Relaxed surfaces of InPt3 (Pm-3m)

Miller indices refer to the conventional cell with roughly a = 4.0 Å. A slab's termination, or an adsorbate's site, needn't be the most stable one. Unless it was free, the lattice is the bulk crystal's, which may come from another functional.

A (111) slab (7 In and 21 Pt atoms), relaxed in r2SCAN:
28
Lattice="5.6772 0 0 2.8386 4.9166 0 0 0 28.2463" pbc="T T F"
In 5.677 3.278 7.02
Pt 1.418 0.818 7.264
Pt 4.26 0.818 7.264
Pt 2.839 3.28 7.264
In 2.839 1.639 9.516
Pt 5.677 1.654 9.515
Pt 4.271 4.09 9.515
Pt 7.084 4.09 9.515
In 0 0 11.81
Pt 4.259 2.459 11.814
Pt 7.096 2.459 11.814
Pt 5.677 4.916 11.814
Pt 1.419 0.819 14.123
Pt 4.258 0.819 14.123
Pt 2.839 3.278 14.123
In 5.677 3.278 14.123
In 2.839 1.639 16.436
Pt 5.677 1.64 16.433
Pt 4.259 4.097 16.433
Pt 7.096 4.097 16.433
In 0 0 18.731
Pt 4.271 2.466 18.732
Pt 7.084 2.466 18.732
Pt 5.677 4.902 18.732
Pt 1.421 0.82 20.983
Pt 4.256 0.82 20.983
Pt 2.839 3.276 20.983
In 5.677 3.278 21.226

A (221) slab (16 In and 48 Pt atoms), relaxed in r2SCAN:
64
Lattice="5.6772 0 0 0 17.0317 0 0 0 25.0451" pbc="T T F"
In 2.839 15.936 7.188
Pt 0 15.944 7.392
Pt 1.396 5.011 8.015
Pt 4.281 5.011 8.015
Pt 1.424 13.691 8.057
Pt 4.253 13.691 8.057
In 2.839 2.681 8.254
In 0 11.353 8.291
Pt 0 2.714 8.533
Pt 2.839 11.433 8.665
Pt 1.447 0.451 9.124
Pt 4.23 0.451 9.124
Pt 1.406 9.167 9.22
Pt 4.272 9.167 9.22
In 2.839 6.821 9.484
Pt 0 6.74 9.674
In 0 15.164 10.013
Pt 2.839 15.159 9.991
Pt 1.437 4.233 10.507
Pt 4.241 4.233 10.507
Pt 1.403 12.806 10.67
Pt 4.275 12.806 10.67
In 0 1.831 11.142
Pt 2.839 1.87 11.119
Pt 0 10.467 11.241
In 2.839 10.451 11.265
Pt 1.427 8.022 11.75
Pt 4.25 8.022 11.75
Pt 1.439 16.581 11.949
Pt 4.238 16.581 11.949
In 0 5.696 12.369
Pt 2.839 5.678 12.373
Pt 0 14.192 12.672
In 2.839 14.174 12.676
Pt 1.399 3.289 13.096
Pt 4.278 3.289 13.096
Pt 1.411 11.848 13.295
Pt 4.266 11.848 13.295
In 0 9.419 13.78
Pt 2.839 9.403 13.804
Pt 0 0.968 13.926
In 2.839 1.008 13.903
Pt 1.436 7.065 14.375
Pt 4.241 7.065 14.375
Pt 1.402 15.638 14.538
Pt 4.275 15.638 14.538
In 2.839 4.706 15.032
Pt 0 4.712 15.054
Pt 2.839 13.131 15.371
In 0 13.049 15.561
Pt 1.433 10.704 15.825
Pt 4.244 10.704 15.825
Pt 1.392 2.387 15.921
Pt 4.285 2.387 15.921
Pt 0 8.437 16.38
Pt 2.839 0.125 16.512
In 0 0.158 16.791
In 2.839 8.518 16.754
Pt 1.414 6.179 16.988
Pt 4.263 6.179 16.988
Pt 1.443 14.859 17.03
Pt 4.235 14.859 17.03
Pt 2.839 3.926 17.653
In 0 3.934 17.857

A (110) slab (12 In and 36 Pt atoms), relaxed in r2SCAN:
48
Lattice="5.6772 0 0 0 8.0288 0 0 0 31.3717" pbc="T T F"
Pt 1.432 6.022 7.5
Pt 4.245 6.022 7.5
In 0 0.138 8.443
In 0 3.876 8.443
Pt 2.839 0.035 8.652
Pt 2.839 3.979 8.652
Pt 1.41 2.007 9.91
Pt 4.267 2.007 9.91
Pt 1.406 6.022 10.129
Pt 4.272 6.022 10.129
Pt 0 0.019 11.397
In 2.839 0.041 11.44
Pt 0 3.995 11.397
In 2.839 3.974 11.44
Pt 1.403 2.007 12.843
Pt 4.274 2.007 12.843
Pt 1.424 6.022 12.857
Pt 4.254 6.022 12.857
In 0 0.006 14.267
Pt 2.839 0.016 14.266
In 0 4.008 14.267
Pt 2.839 3.998 14.266
Pt 1.421 2.007 15.708
Pt 4.256 2.007 15.708
Pt 1.418 6.022 15.664
Pt 4.26 6.022 15.664
Pt 0 4.031 17.106
In 2.839 4.02 17.104
Pt 0 8.013 17.106
In 2.839 8.023 17.104
Pt 1.415 2.007 18.515
Pt 4.262 2.007 18.515
Pt 1.436 6.022 18.529
Pt 4.242 6.022 18.529
In 0 4.055 19.932
In 0 7.988 19.932
Pt 2.839 4.034 19.974
Pt 2.839 8.009 19.974
Pt 1.433 2.007 21.243
Pt 4.244 2.007 21.243
Pt 1.428 6.022 21.461
Pt 4.249 6.022 21.461
Pt 0 4.05 22.719
Pt 0 7.993 22.719
In 2.839 4.152 22.929
In 2.839 7.891 22.929
Pt 1.407 2.007 23.872
Pt 4.27 2.007 23.872

A (211) slab (14 In and 42 Pt atoms), relaxed in r2SCAN:
56
Lattice="5.6772 0 0 0 13.9063 0 0 0 25.8121" pbc="T T F"
In 2.839 11.749 7.225
Pt 0 11.867 7.415
Pt 1.441 0.149 8.153
Pt 4.236 0.149 8.153
Pt 1.425 7.015 8.241
Pt 4.252 7.015 8.241
In 0 9.337 8.39
In 0 2.47 8.581
Pt 2.839 9.351 8.756
Pt 2.839 2.375 8.897
Pt 1.405 4.621 9.574
Pt 4.272 4.621 9.574
Pt 1.418 11.555 9.698
Pt 4.259 11.555 9.698
Pt 0 0.032 10.509
In 2.839 6.939 10.521
Pt 0 6.95 10.522
In 2.839 13.901 10.506
Pt 1.399 2.351 11.259
Pt 4.278 2.351 11.259
Pt 1.407 9.264 11.26
Pt 4.27 9.264 11.26
In 0 4.637 12.065
Pt 2.839 4.625 12.09
In 0 11.587 12.118
Pt 2.839 11.566 12.107
Pt 1.419 0 12.906
Pt 4.258 0 12.906
Pt 1.419 6.953 12.906
Pt 4.258 6.953 12.906
Pt 0 2.34 13.705
In 2.839 2.319 13.694
Pt 0 9.282 13.722
In 2.839 9.269 13.747
Pt 1.432 4.643 14.552
Pt 4.245 4.643 14.552
Pt 1.44 11.555 14.553
Pt 4.238 11.555 14.553
In 0 0.005 15.306
In 0 6.967 15.291
Pt 2.839 6.956 15.29
Pt 2.839 13.874 15.303
Pt 1.42 2.351 16.114
Pt 4.257 2.351 16.114
Pt 1.433 9.285 16.238
Pt 4.244 9.285 16.238
Pt 0 11.532 16.915
Pt 0 4.556 17.056
In 2.839 11.437 17.231
In 2.839 4.569 17.422
Pt 1.414 6.891 17.571
Pt 4.263 6.891 17.571
Pt 1.397 13.758 17.659
Pt 4.28 13.758 17.659
Pt 2.839 2.04 18.398
In 0 2.158 18.587
